Relaxed surfaces of Sb22In13Ga3 (P3m1)

Miller indices refer to the conventional cell with roughly a = 4.5 Å, c = 70.8 Å. A slab's termination, or an adsorbate's site, needn't be the most stable one. Unless it was free, the lattice is the bulk crystal's, which may come from another functional.

A (11-21) slab (15 Ga, 65 In and 110 Sb atoms), relaxed in r2SCAN+rVV10 with the first 70 atoms held:
190
Lattice="7.8258 0 0 3.9129 70.7977 0 0 0 25.5448" pbc="T T F"
Sb 7.826 30.611 10.744
In 2.609 31.61 10.776
Sb 2.609 34.433 10.866
In 7.826 35.432 10.898
Sb 7.826 38.254 10.988
In 2.609 39.253 11.02
Sb 2.609 42.075 11.11
In 7.826 43.074 11.142
Sb 7.826 45.896 11.232
In 2.609 46.897 11.264
Sb 10.434 49.735 11.355
Ga 7.826 50.528 11.38
Sb 7.826 53.182 11.465
Ga 5.217 53.979 11.49
Sb 5.217 56.667 11.576
Ga 7.826 57.446 11.601
Sb 7.826 60.108 11.686
Sb 10.434 61.479 11.73
Sb 5.217 63.485 11.794
Sb 7.826 64.954 11.841
Sb 10.434 66.989 11.906
Sb 5.217 68.456 11.952
Sb 7.826 70.582 12.02
In 6.521 0.95 12.058
Sb 6.521 3.775 12.148
In 3.913 4.774 12.18
Sb 3.913 7.603 12.27
In 6.521 8.603 12.302
Sb 6.521 11.428 12.392
In 3.913 12.428 12.424
Sb 3.913 15.252 12.514
In 6.521 16.251 12.546
Sb 6.521 19.074 12.636
In 3.913 20.073 12.668
Sb 3.913 22.896 12.758
In 6.521 23.895 12.79
Sb 6.521 26.718 12.88
In 3.913 27.717 12.912
Sb 3.913 30.539 13.002
In 6.521 31.538 13.034
Sb 6.521 34.361 13.124
In 3.913 35.36 13.156
Sb 3.913 38.182 13.246
In 6.521 39.181 13.278
Sb 6.521 42.003 13.368
In 3.913 43.002 13.4
Sb 3.913 45.824 13.49
In 6.521 46.825 13.522
Sb 6.521 49.663 13.613
Ga 3.913 50.456 13.638
Sb 3.913 53.11 13.723
Ga 9.13 53.907 13.748
Sb 9.13 56.595 13.834
Ga 3.913 57.374 13.859
Sb 3.913 60.036 13.944
Sb 6.521 61.407 13.988
Sb 9.13 63.413 14.052
Sb 3.913 64.882 14.099
Sb 6.521 66.917 14.164
Sb 9.13 68.384 14.21
In 2.609 0.878 14.315
Sb 3.913 70.51 14.278
Sb 2.609 3.703 14.406
In 7.826 4.702 14.438
Sb 7.826 7.531 14.528
In 2.609 8.531 14.56
Sb 2.609 11.356 14.65
In 7.826 12.356 14.682
Sb 7.826 15.18 14.772
In 2.609 16.179 14.804
Sb 6.763 4.14 7.246
Sb 5.056 63.751 7.284
Sb 3.733 7.932 7.373
Sb 7.465 65.164 7.424
Sb 6.723 11.717 7.514
Sb 10.462 67.144 7.541
Sb 8.068 70.628 7.458
Sb 3.728 15.518 7.638
Sb 9.777 61.191 7.574
Sb 6.702 19.339 7.772
Sb 4.895 68.807 7.794
Sb 3.73 23.161 7.895
Sb 6.688 27.005 8.025
In 6.29 1.51 8.061
In 4.383 5.317 8.097
In 6.113 9.089 8.236
Sb 3.695 30.86 8.245
In 4.343 12.889 8.364
Sb 6.75 34.663 8.369
In 6.098 16.706 8.493
Sb 3.685 38.471 8.495
In 4.333 20.529 8.622
Sb 6.751 42.286 8.616
In 6.093 24.367 8.745
Sb 3.641 46.073 8.723
Sb 7.68 59.717 8.679
In 4.332 28.219 8.891
In 6.082 32.039 9.055
Sb 6.661 49.878 9.068
Sb 4.157 53.391 9.104
In 4.365 35.846 9.171
In 6.069 39.661 9.292
Sb 9.01 56.687 9.292
Sb 6.11 62.068 9.313
In 4.358 43.461 9.399
Sb 3.822 60.246 9.439
Sb 8.951 63.59 9.397
Sb 3.61 65.232 9.522
Sb 8.974 68.699 9.477
In 6.019 47.215 9.557
Sb 6.485 67.096 9.583
In 2.929 1.113 9.697
Sb 0.265 0.048 9.753
Sb 2.638 3.936 9.803
In 7.761 4.844 9.804
Ga 4.354 50.89 9.781
Ga 3.541 57.625 9.843
In 2.707 8.652 9.918
Sb 7.848 7.708 9.965
In 7.745 12.47 10.048
Ga 9.686 54.267 9.983
Sb 2.599 11.516 10.086
Sb 7.843 15.333 10.213
In 2.695 16.287 10.164
Sb 2.589 19.151 10.338
In 7.744 20.12 10.29
In 2.69 23.94 10.414
Sb 7.842 22.983 10.456
In 7.749 27.752 10.542
Sb 2.593 26.8 10.581
Sb 2.574 19.03 14.929
In 7.732 19.982 15.038
Sb 7.843 22.84 15.061
In 2.693 23.79 15.164
Sb 2.588 26.656 15.182
In 7.74 27.613 15.287
Sb 7.841 30.478 15.308
In 2.697 31.422 15.414
Sb 2.593 34.29 15.427
In 7.739 35.237 15.538
Sb 7.837 38.107 15.551
In 2.696 39.045 15.663
Sb 2.598 41.913 15.667
Sb 10.352 49.503 15.739
In 7.738 42.831 15.79
Sb 7.824 45.689 15.77
Sb 7.771 52.99 15.832
In 2.664 46.642 15.897
Ga 7.783 50.345 15.852
Ga 5.248 53.977 15.868
Sb 5.366 56.644 15.936
In 6.085 1.279 15.974
Ga 7.961 57.457 16.018
Sb 10.187 61.286 16.004
Sb 5.344 63.192 16.065
Sb 7.612 64.809 16.104
Sb 10.582 66.704 16.141
Sb 4.913 68.466 16.139
In 4.354 5.046 16.169
In 6.071 8.84 16.307
Sb 7.687 60.065 16.341
Sb 7.994 70.204 16.34
In 4.365 12.646 16.435
In 6.062 16.441 16.573
In 4.338 20.259 16.739
Sb 6.735 3.814 16.923
In 6.095 24.095 16.864
Sb 3.683 7.614 17.036
In 4.33 27.915 16.99
In 6.098 31.729 17.119
Sb 6.752 11.414 17.153
In 4.333 35.54 17.241
Sb 3.67 15.215 17.277
Ga 4.277 50.697 17.323
In 6.095 39.352 17.368
Sb 6.704 19.002 17.492
In 4.328 43.166 17.489
In 6.043 46.972 17.5
Ga 9.473 54.125 17.467
Sb 3.73 22.84 17.627
Sb 6.703 26.673 17.754
Sb 3.724 30.491 17.888
Sb 6.708 34.307 18.011
Sb 3.721 38.116 18.137
Sb 6.568 49.646 18.109
Sb 4.026 53.195 18.175
Ga 3.876 56.206 18.191
Sb 6.701 41.93 18.267
Sb 9.009 56.524 18.288
Sb 3.707 45.749 18.376

A (10-10) slab (9 Ga, 39 In and 66 Sb atoms), relaxed in r2SCAN+rVV10 with the first 38 atoms held:
114
Lattice="4.5182 0 0 0 70.7616 0 0 0 27.3829" pbc="T T F"
Sb 0 0 12.387
In 0 4.993 12.387
Sb 0 7.823 12.387
In 0 12.651 12.387
Sb 0 15.476 12.387
In 0 20.3 12.387
Sb 0 23.124 12.387
In 0 27.947 12.387
Sb 0 30.771 12.387
In 0 35.594 12.387
Sb 0 38.418 12.387
In 0 43.24 12.387
Sb 0 46.064 12.387
Ga 0 50.698 12.387
Sb 0 53.353 12.387
Ga 0 57.62 12.387
Sb 0 60.283 12.387
Sb 0 65.131 12.387
In 2.259 1.167 13.691
Sb 2.259 3.993 13.691
In 2.259 8.824 13.691
Sb 2.259 11.651 13.691
In 2.259 16.476 13.691
Sb 2.259 19.3 13.691
In 2.259 24.124 13.691
Sb 2.259 26.948 13.691
In 2.259 31.771 13.691
Sb 2.259 34.594 13.691
In 2.259 39.417 13.691
Sb 2.259 42.241 13.691
In 2.259 47.066 13.691
Sb 2.259 49.904 13.691
Sb 2.259 61.654 13.691
Sb 2.259 67.167 13.691
Ga 0 54.151 14.996
Sb 0 56.84 14.996
Sb 0 63.661 14.996
Sb 0 68.635 14.996
Sb 0 57.125 7.327
Sb 2.259 46.218 8.038
Sb 2.259 8.022 8.093
Sb 2.259 15.689 8.09
Sb 2.259 23.341 8.089
Sb 2.259 30.986 8.086
Sb 2.259 38.619 8.077
Ga 0 54.7 8.08
Sb 2.259 60.417 8.387
Sb 2.259 53.413 8.605
Sb 2.259 70.457 8.601
Ga 2.259 57.789 8.685
In 2.259 5.436 9.029
In 2.259 13.106 9.029
In 2.259 20.759 9.027
In 2.259 28.405 9.025
In 2.259 36.038 9.018
In 2.259 43.634 8.986
Ga 2.259 50.882 9.192
In 0 1.004 9.695
Sb 0 3.921 9.71
In 0 8.671 9.672
Sb 0 11.602 9.721
In 0 16.327 9.673
Sb 0 19.256 9.721
In 0 23.976 9.673
Sb 0 26.904 9.721
In 0 31.618 9.672
Sb 0 34.544 9.723
In 0 39.239 9.668
Sb 0 42.166 9.727
In 0 46.76 9.654
Sb 0 61.534 9.824
Sb 0 49.699 9.86
Sb 0 66.893 9.997
Sb 2.259 68.582 10.853
Ga 2.259 54.195 11.236
Sb 2.259 56.868 11.181
Sb 2.259 63.598 11.378
Sb 2.259 65.213 16.103
Ga 2.259 50.931 16.21
Ga 2.259 57.598 16.184
Sb 2.259 45.998 16.342
Sb 2.259 53.586 16.304
In 2.259 4.906 16.386
Sb 2.259 7.829 16.366
In 2.259 12.519 16.403
Sb 2.259 15.446 16.358
In 2.259 20.157 16.405
Sb 2.259 23.085 16.358
In 2.259 27.802 16.406
Sb 2.259 30.729 16.357
In 2.259 35.448 16.406
Sb 2.259 38.37 16.353
In 2.259 43.095 16.405
Sb 2.259 60.196 16.392
Sb 2.259 0.171 16.558
In 0 47.565 16.88
In 0 9.331 17.053
In 0 16.948 17.051
In 0 24.588 17.051
In 0 32.231 17.052
In 0 39.873 17.051
In 0 1.734 17.273
Sb 0 61.729 17.363
Sb 0 50.212 17.525
Sb 0 67.266 17.625
Sb 0 4.377 18.011
Sb 0 11.909 17.997
Sb 0 19.528 17.991
Sb 0 27.169 17.991
Sb 0 34.811 17.99
Sb 0 42.449 17.989
Sb 2.259 68.868 18.604
Sb 2.259 63.827 18.87
Sb 0 65.314 19.873

A (11-23) slab (15 Ga, 65 In and 110 Sb atoms), relaxed in r2SCAN+rVV10 with the first 70 atoms held:
190
Lattice="7.8258 0 0 3.9129 71.0855 0 0 0 25.6177" pbc="T T F"
Sb 5.217 56.581 10.749
Ga 7.826 57.357 10.823
Sb 2.609 11.167 10.938
Sb 6.521 34.222 10.877
In 7.826 12.162 11.034
In 3.913 35.217 10.972
Sb 7.826 60.009 11.077
Sb 3.913 38.027 11.241
Sb 10.434 61.373 11.208
Sb 7.826 14.975 11.303
In 6.521 39.023 11.337
In 2.609 15.97 11.398
Sb 5.217 63.371 11.399
Sb 7.826 64.834 11.54
Sb 6.521 41.833 11.606
Sb 2.609 18.782 11.668
In 3.913 42.828 11.701
Sb 10.434 66.861 11.734
In 7.826 19.777 11.763
Sb 5.217 68.323 11.874
Sb 7.826 22.588 12.032
Sb 3.913 45.638 11.97
In 2.609 23.583 12.127
In 6.521 46.636 12.066
Sb 7.826 70.439 12.076
In 6.521 0.515 12.188
Sb 6.521 49.462 12.337
Sb 2.609 26.394 12.397
Ga 3.913 50.252 12.412
Sb 6.521 3.329 12.457
In 7.826 27.389 12.492
In 3.913 4.324 12.552
Sb 3.913 52.895 12.665
Ga 9.13 53.689 12.741
Sb 3.913 7.141 12.822
Sb 7.826 30.2 12.761
In 6.521 8.137 12.918
In 2.609 31.195 12.857
Sb 9.13 56.366 12.998
Sb 2.609 34.006 13.126
Ga 3.913 57.142 13.072
Sb 6.521 10.951 13.187
In 7.826 35.001 13.221
In 3.913 11.947 13.282
Sb 3.913 59.793 13.326
Sb 7.826 37.812 13.49
Sb 6.521 61.158 13.457
Sb 3.913 14.759 13.552
In 6.521 15.755 13.647
In 2.609 38.807 13.586
Sb 9.13 63.156 13.648
Sb 3.913 64.619 13.788
Sb 6.521 18.566 13.916
Sb 2.609 41.618 13.855
In 3.913 19.561 14.012
In 7.826 42.613 13.95
Sb 6.521 66.646 13.982
Sb 9.13 68.107 14.122
Sb 7.826 45.423 14.219
Sb 3.913 22.373 14.281
In 2.609 46.42 14.315
Sb 3.913 70.224 14.325
In 2.609 0.3 14.436
In 6.521 23.368 14.376
Sb 6.521 26.179 14.646
Sb 10.434 49.246 14.585
Sb 2.609 3.114 14.706
In 3.913 27.174 14.741
Ga 7.826 50.037 14.661
In 7.826 4.109 14.801
Sb 2.705 18.77 7.082
Sb 7.67 23.088 7.181
Sb 3.767 45.622 7.335
Sb 2.789 26.98 7.538
Sb 10.325 67.212 7.513
Sb 8.023 70.792 7.547
Sb 6.756 3.989 7.6
In 8.47 20.445 7.692
Sb 4.757 68.884 7.827
Sb 7.659 30.793 7.94
Sb 6.53 49.927 7.884
Sb 3.743 7.807 7.979
In 2.177 24.307 8.095
In 5.832 47.218 8.089
Sb 4.048 53.43 8.17
In 6.234 1.338 8.299
Sb 2.825 34.615 8.407
In 4.395 5.15 8.523
Sb 6.746 11.613 8.453
In 8.252 28.11 8.485
Sb 9.048 56.828 8.53
Ga 4.229 50.893 8.73
Sb 3.689 60.418 8.691
Sb 3.616 15.411 8.764
Sb 7.6 38.419 8.767
In 6.107 8.945 8.924
In 2.191 31.936 8.89
Sb 2.926 42.235 9.062
Ga 9.59 54.332 9.09
In 4.342 12.741 9.341
Sb 6.506 19.142 9.346
In 8.268 35.759 9.281
Ga 3.49 57.895 9.304
Sb 6.244 61.595 9.267
In 3.783 19.978 9.354
Sb 9.096 63.528 9.381
Sb 8.827 68.734 9.438
Sb 11.327 65.289 9.47
Sb 6.393 67.141 9.487
In 6.113 16.365 9.551
In 9.995 39.57 9.627
In 2.709 46.752 9.647
Sb 3.912 22.825 9.728
In 6.612 23.73 9.737
Sb 7.828 45.921 9.666
In 2.893 0.855 9.846
In 8.254 43.163 9.849
Sb 4.155 70.868 9.866
Sb 2.633 3.663 10.129
Sb 6.517 26.595 10.096
In 3.837 27.552 10.109
In 7.754 4.557 10.189
Sb 10.355 49.556 10.214
Ga 7.775 50.399 10.192
Sb 7.832 7.397 10.528
Sb 3.93 30.404 10.479
In 6.591 31.378 10.493
Sb 7.78 53.05 10.516
Ga 5.194 53.917 10.535
In 2.684 8.333 10.554
Sb 7.805 52.67 14.823
Ga 5.218 53.484 14.935
Sb 7.837 6.954 15.123
Sb 3.94 30.027 15.067
Sb 5.336 56.135 15.1
In 6.627 30.938 15.229
In 2.692 7.838 15.273
Ga 7.929 56.88 15.303
Sb 2.523 10.673 15.401
Sb 6.532 33.802 15.445
Sb 7.821 59.539 15.535
In 7.756 11.774 15.575
In 3.828 34.635 15.591
Sb 3.998 37.484 15.685
Sb 7.963 14.608 15.798
In 8.35 19.684 15.758
In 6.58 38.601 15.876
Sb 10.317 60.972 15.859
In 2.791 15.736 15.987
In 5.952 46.478 16.018
Sb 5.41 62.782 16.027
Sb 7.855 64.358 16.04
Sb 10.687 66.242 15.985
Sb 5.041 68.084 16.014
In 6.117 0.579 16.113
In 2.153 23.529 16.147
Sb 6.364 41.441 16.085
In 3.714 42.579 16.298
Ga 4.35 50.217 16.277
Sb 8.027 69.757 16.328
Sb 2.936 18.527 16.505
In 8.289 27.311 16.526
Ga 9.629 53.63 16.467
In 4.364 4.311 16.574
Sb 7.614 22.209 16.751
Sb 3.552 45.363 16.819
Sb 6.632 49.072 16.844
Ga 3.627 57.116 16.825
In 6.099 8.152 17.003
In 2.17 31.124 16.966
Sb 2.853 26.046 17.146
Sb 6.754 3.04 17.228
Sb 4.109 52.632 17.212
In 4.113 11.815 17.338
In 8.247 34.998 17.332
Sb 9.154 55.991 17.468
Sb 7.637 29.805 17.621
In 2.435 38.634 17.632
Sb 3.739 6.806 17.686
Sb 6.366 60.574 17.745
Sb 6.63 10.769 18.009
Sb 2.781 33.656 18.027
Sb 3.782 59.418 18.02
Sb 9.316 62.85 17.998
Sb 3.918 64.315 17.97
In 6.393 14.136 18.133
Sb 7.726 37.637 18.317
Sb 3.567 14.333 18.381
In 7.992 40.968 18.357
Sb 2.963 41.157 18.69

A (11-23) slab (15 Ga, 65 In and 110 Sb atoms), relaxed in r2SCAN+rVV10 with the first 71 atoms held:
190
Lattice="7.8258 0 0 3.9129 71.0855 0 0 0 25.741" pbc="T T F"
Sb 9.13 56.366 10.811
Sb 2.609 34.006 10.939
Ga 3.913 57.142 10.885
Sb 6.521 10.951 11
In 7.826 35.001 11.034
In 3.913 11.947 11.095
Sb 3.913 59.793 11.139
Sb 7.826 37.812 11.303
Sb 6.521 61.158 11.27
Sb 3.913 14.759 11.365
In 2.609 38.807 11.398
In 6.521 15.755 11.46
Sb 9.13 63.156 11.461
Sb 3.913 64.619 11.601
Sb 6.521 18.566 11.729
Sb 2.609 41.618 11.668
In 3.913 19.561 11.825
In 7.826 42.613 11.763
Sb 6.521 66.646 11.795
Sb 9.13 68.107 11.935
Sb 7.826 45.423 12.032
Sb 3.913 22.373 12.094
In 2.609 46.42 12.128
Sb 3.913 70.224 12.138
In 2.609 0.3 12.249
In 6.521 23.368 12.189
Sb 10.434 49.246 12.398
Sb 2.609 3.114 12.519
Sb 6.521 26.179 12.458
Ga 7.826 50.037 12.474
In 7.826 4.109 12.614
In 3.913 27.174 12.554
Sb 7.826 52.68 12.727
Sb 3.913 29.985 12.823
Ga 5.217 53.474 12.803
Sb 7.826 6.926 12.884
In 6.521 30.98 12.918
In 2.609 7.922 12.979
Sb 5.217 56.15 13.059
Ga 7.826 56.927 13.134
Sb 2.609 10.736 13.249
Sb 6.521 33.791 13.187
In 7.826 11.731 13.344
In 3.913 34.786 13.283
Sb 7.826 59.578 13.388
Sb 10.434 60.943 13.518
Sb 7.826 14.544 13.613
Sb 3.913 37.597 13.552
In 6.521 38.592 13.647
In 2.609 15.539 13.709
Sb 5.217 62.941 13.71
Sb 7.826 64.404 13.85
Sb 6.521 41.402 13.916
Sb 2.609 18.351 13.978
In 3.913 42.397 14.012
Sb 10.434 66.431 14.044
In 7.826 19.346 14.073
Sb 5.217 67.892 14.184
Sb 7.826 22.157 14.343
Sb 3.913 45.208 14.281
In 2.609 23.152 14.438
In 6.521 46.205 14.376
Sb 7.826 70.009 14.387
In 6.521 0.085 14.498
Sb 6.521 49.031 14.647
Sb 2.609 25.964 14.707
Ga 3.913 49.821 14.723
Sb 6.521 2.898 14.768
In 7.826 26.959 14.802
In 3.913 3.894 14.863
Sb 3.913 52.464 14.976
Sb 2.706 41.565 7.036
Sb 7.65 45.893 7.18
Sb 3.818 22.405 7.475
Sb 6.682 26.694 7.609
In 8.499 43.255 7.649
Sb 6.413 66.996 7.574
Sb 4.115 70.572 7.613
Sb 2.848 3.77 7.664
Sb 10.458 49.789 7.94
Sb 8.67 68.667 7.89
Sb 7.664 7.588 8.03
Sb 3.748 30.596 8.003
In 5.896 24.04 8.122
In 9.957 47.06 8.201
Sb 7.944 53.201 8.243
In 2.323 1.123 8.363
Sb 2.833 11.391 8.514
In 4.356 27.91 8.543
Sb 6.748 34.399 8.473
In 0.484 4.932 8.58
Sb 5.134 56.615 8.59
Sb 3.621 38.223 8.776
Ga 8.126 50.666 8.799
Sb 7.601 60.202 8.752
Sb 7.601 15.162 8.885
In 2.202 8.72 8.986
In 6.109 31.724 8.954
Sb 2.908 18.982 9.188
Ga 5.671 54.126 9.162
Sb 6.519 41.973 9.339
In 3.777 42.74 9.313
Sb 10.157 61.379 9.327
In 8.261 12.5 9.405
In 4.375 35.57 9.365
Ga 7.404 57.681 9.364
Sb 5.183 63.311 9.444
Sb 7.414 65.074 9.53
Sb 10.306 66.923 9.55
Sb 4.914 68.515 9.503
In 6.093 39.221 9.577
In 2.176 16.303 9.748
In 6.572 46.488 9.734
Sb 7.848 22.724 9.778
In 2.744 23.557 9.775
Sb 3.896 45.563 9.757
In 6.805 0.642 9.907
Sb 8.069 70.649 9.93
In 8.25 19.937 9.999
Sb 6.548 3.447 10.189
Sb 2.617 26.412 10.156
In 7.744 27.305 10.166
In 3.845 4.348 10.253
Sb 6.43 49.311 10.278
Ga 3.867 50.204 10.259
Sb 7.833 30.172 10.54
Sb 3.933 7.185 10.59
In 6.613 8.118 10.61
In 2.665 31.155 10.557
Sb 3.863 52.844 10.595
Ga 9.103 53.704 10.599
Ga 9.142 53.264 15.009
Sb 7.854 29.802 15.123
Sb 3.946 6.737 15.169
Sb 9.249 55.918 15.164
In 6.606 7.723 15.33
In 2.724 30.642 15.295
Sb 2.586 33.504 15.448
Ga 4.017 56.669 15.365
Sb 6.51 10.569 15.565
In 7.747 34.422 15.635
Sb 3.913 59.327 15.597
In 3.823 11.504 15.706
Sb 8.075 37.311 15.669
In 8.317 42.528 15.772
Sb 3.904 14.36 15.926
In 2.79 38.665 15.941
Sb 6.41 60.761 15.923
Sb 6.777 66.027 16.045
In 6.579 15.321 16.057
In 9.929 46.313 16.105
Sb 9.328 62.569 16.089
Sb 3.947 64.145 16.101
Sb 8.955 67.873 16.075
In 2.205 0.37 16.176
In 6.014 23.246 16.228
Sb 6.578 18.185 16.308
In 3.963 19.254 16.327
Ga 8.252 50.012 16.348
Sb 4.117 69.541 16.387
Sb 2.924 41.411 16.533
In 0.444 4.1 16.627
In 4.396 27.056 16.593
Ga 5.744 53.444 16.585
Sb 7.571 45.029 16.773
Sb 3.59 22.031 16.878
Sb 2.728 48.9 16.929
Ga 7.553 56.917 16.892
In 2.184 7.879 17.047
In 6.102 30.881 17.027
Sb 6.778 25.785 17.199
Sb 2.835 2.83 17.288
Sb 8.042 52.42 17.298
In 8.271 11.729 17.434
In 4.242 34.611 17.368
In 6.098 37.618 17.514
Sb 5.247 55.81 17.543
Sb 7.636 6.584 17.719
Sb 3.746 29.568 17.699
In 2.174 15.581 17.807
Sb 10.29 60.367 17.809
In 8.569 19.65 17.876
Sb 7.836 64.103 18.032
Sb 2.798 10.386 18.106
Sb 6.674 33.453 18.072
Sb 7.708 59.213 18.089
Sb 5.407 62.637 18.061
Sb 3.577 37.199 18.361
Sb 7.64 14.245 18.464
Sb 2.97 18.066 18.742

A (10-11) slab (9 Ga, 39 In and 66 Sb atoms), relaxed in r2SCAN+rVV10 with the first 42 atoms held:
114
Lattice="4.5182 0 0 2.2591 70.8697 0 0 0 26.8602" pbc="T T F"
Sb 2.259 49.756 11.228
In 2.259 4.77 11.353
Sb 2.259 7.595 11.509
In 2.259 12.415 11.775
Sb 2.259 15.236 11.931
Sb 2.259 61.488 11.876
In 2.259 20.053 12.198
Sb 2.259 66.993 12.181
In 4.518 0.877 12.444
Sb 2.259 22.873 12.354
Sb 4.518 3.699 12.6
In 2.259 27.689 12.62
Sb 2.259 30.508 12.776
Ga 4.518 53.925 12.764
In 4.518 8.522 12.866
Sb 4.518 56.609 12.913
Sb 4.518 11.345 13.022
In 2.259 35.324 13.042
Sb 2.259 38.143 13.198
In 4.518 16.163 13.289
Sb 4.518 63.42 13.289
Sb 4.518 18.983 13.445
In 2.259 42.958 13.464
Sb 2.259 45.777 13.62
Sb 4.518 68.387 13.564
In 4.518 23.799 13.711
Sb 4.518 26.619 13.867
Ga 2.259 50.405 13.876
Sb 2.259 53.056 14.023
In 4.518 31.434 14.133
Sb 4.518 34.254 14.289
Ga 2.259 57.316 14.258
Sb 2.259 59.975 14.405
In 4.518 39.069 14.556
Sb 4.518 41.889 14.711
Sb 2.259 64.816 14.673
In 4.518 46.706 14.978
Sb 2.259 70.438 14.984
Sb 4.518 49.54 15.135
In 4.518 4.553 15.26
Sb 4.518 7.379 15.416
In 4.518 12.199 15.682
Sb 4.518 7.967 7.241
Sb 2.259 70.612 7.428
Sb 4.518 15.671 7.657
In 4.518 5.339 8.066
Sb 4.518 23.324 8.076
Sb 4.518 67.007 8.278
In 4.518 13.036 8.443
Sb 4.518 30.963 8.497
In 2.259 0.865 8.69
Sb 2.259 3.787 8.653
In 2.259 8.57 8.84
In 4.518 20.695 8.871
Sb 4.518 38.603 8.918
Sb 2.259 11.498 9.053
Sb 2.259 57.277 9.119
In 2.259 16.233 9.266
In 4.518 28.334 9.291
Sb 4.518 46.263 9.335
Sb 2.259 68.512 9.395
Sb 2.259 19.154 9.479
Sb 2.259 63.479 9.501
In 2.259 23.875 9.691
In 4.518 35.973 9.713
Ga 2.259 54.819 9.716
Sb 2.259 26.795 9.9
In 2.259 31.512 10.113
In 4.518 43.624 10.137
Sb 4.518 53.464 10.072
Sb 2.259 34.433 10.321
Sb 4.518 60.464 10.35
Sb 4.518 65.06 10.438
In 2.259 39.15 10.536
Ga 4.518 57.82 10.546
Ga 4.518 50.943 10.624
Sb 2.259 42.08 10.735
In 2.259 46.777 10.964
Sb 4.518 70.49 11.377
Sb 4.518 61.426 15.485
In 2.259 1.18 15.77
Sb 4.518 15.069 15.916
In 2.259 8.878 16.164
In 4.518 19.716 16.196
Sb 4.518 22.633 16.319
Sb 4.518 66.773 16.262
In 4.518 27.328 16.623
In 2.259 16.518 16.694
Sb 4.518 30.249 16.737
Ga 2.259 53.546 16.662
Sb 2.259 56.26 16.719
Sb 2.259 3.754 16.783
In 4.518 34.954 17.047
In 2.259 24.092 17.096
Sb 2.259 11.417 17.218
Sb 4.518 37.871 17.153
Sb 2.259 68.452 17.178
Sb 2.259 63.222 17.373
In 2.259 31.709 17.517
In 4.518 42.571 17.472
Sb 4.518 45.467 17.558
Ga 4.518 50.356 17.72
Sb 2.259 19.037 17.767
Ga 4.518 57.126 17.835
In 2.259 39.325 17.943
Sb 4.518 52.996 17.965
Sb 4.518 59.732 18.134
Sb 2.259 26.615 18.175
In 2.259 46.976 18.21
Sb 4.518 64.753 18.467
Sb 2.259 34.232 18.595
Sb 2.259 41.844 19.019
Sb 2.259 49.583 18.998
Sb 2.259 61.001 19.407

A (01-11) slab (9 Ga, 39 In and 66 Sb atoms), relaxed in r2SCAN+rVV10 with the first 60 atoms held:
114
Lattice="4.5182 0 0 -2.2591 70.8697 0 0 0 29.3164" pbc="T T F"
Sb 0 27.195 11.425
Sb 2.259 0.216 11.611
In 0 24.375 11.581
Sb 0 19.559 11.847
Sb 0 65.464 11.921
In 0 16.739 12.003
Sb 0 60.623 12.189
Sb 0 11.921 12.27
Ga 0 57.964 12.336
In 0 9.098 12.426
Sb 0 53.704 12.572
Sb 0 4.275 12.692
Ga 0 51.053 12.718
In 0 1.453 12.848
Sb 0 46.425 12.974
In 0 43.606 13.13
Sb 2.259 67.569 13.111
Sb 0 38.791 13.396
Sb 2.259 62.064 13.416
In 0 35.972 13.552
Sb 0 31.156 13.819
In 0 28.337 13.974
Sb 2.259 50.332 14.064
Sb 0 23.521 14.241
In 2.259 47.498 14.221
Sb 0 69.107 14.333
In 0 20.701 14.397
Sb 2.259 42.681 14.488
In 2.259 39.861 14.643
Sb 0 64.14 14.607
Sb 0 15.884 14.663
In 0 13.063 14.819
Sb 2.259 35.046 14.91
Sb 0 57.329 14.984
Sb 0 8.243 15.086
In 2.259 32.226 15.066
Ga 0 54.645 15.132
In 0 5.418 15.242
Sb 2.259 27.411 15.332
Sb 0 0.432 15.517
In 2.259 24.591 15.488
Sb 2.259 19.775 15.754
Sb 2.259 65.68 15.828
In 2.259 16.955 15.91
Sb 2.259 60.839 16.096
Sb 2.259 12.137 16.177
Ga 2.259 58.18 16.243
In 2.259 9.314 16.333
Sb 2.259 53.92 16.479
Sb 2.259 4.491 16.599
Ga 2.259 51.269 16.625
In 2.259 1.669 16.755
Sb 2.259 46.641 16.881
In 2.259 43.822 17.037
Sb 0 67.785 17.018
Sb 2.259 39.007 17.303
Sb 0 62.28 17.323
In 2.259 36.188 17.459
Sb 2.259 31.372 17.725
In 2.259 28.553 17.881
Sb 0 57.168 7.304
Ga 0 54.79 8.179
Sb 2.259 60.509 8.187
Sb 2.259 46.331 8.621
Ga 2.259 57.904 8.626
Sb 2.259 53.537 8.781
Sb 2.259 38.754 9.079
Sb 2.259 31.144 9.506
Ga 2.259 51.056 9.536
Sb 0 61.722 9.554
In 2.259 43.801 9.708
Sb 2.259 23.591 10.04
In 2.259 36.227 10.154
In 0 46.957 10.206
Sb 0 49.901 10.264
Sb 2.259 15.955 10.463
Sb 0 42.382 10.533
In 2.259 28.63 10.599
In 0 39.459 10.634
Sb 2.259 8.319 10.884
Sb 0 34.78 10.947
Sb 2.259 63.862 11.036
In 2.259 21.052 11.091
In 0 31.86 11.064
Sb 2.259 57.136 11.172
Ga 2.259 54.473 11.367
In 2.259 13.417 11.519
In 2.259 5.788 11.96
In 0 48.143 17.506
In 0 40.574 17.896
Sb 0 50.794 18.041
Sb 2.259 69.381 18.102
Sb 2.259 23.745 18.221
In 0 32.941 18.309
In 2.259 20.814 18.409
Sb 2.259 64.378 18.468
Sb 2.259 16.093 18.636
Sb 0 43.205 18.656
In 2.259 13.17 18.831
In 0 25.318 18.763
Sb 2.259 8.502 19.062
Sb 0 35.577 19.077
In 2.259 5.588 19.232
In 0 17.634 19.236
Sb 0 66.001 19.346
Sb 0 27.966 19.5
Sb 2.259 0.999 19.599
In 0 10.033 19.667
Sb 0 20.267 20.026
In 0 2.559 20.266
Sb 0 12.662 20.461
Sb 2.259 68.189 20.797
Sb 0 5.221 20.906
Sb 0 69.826 21.635
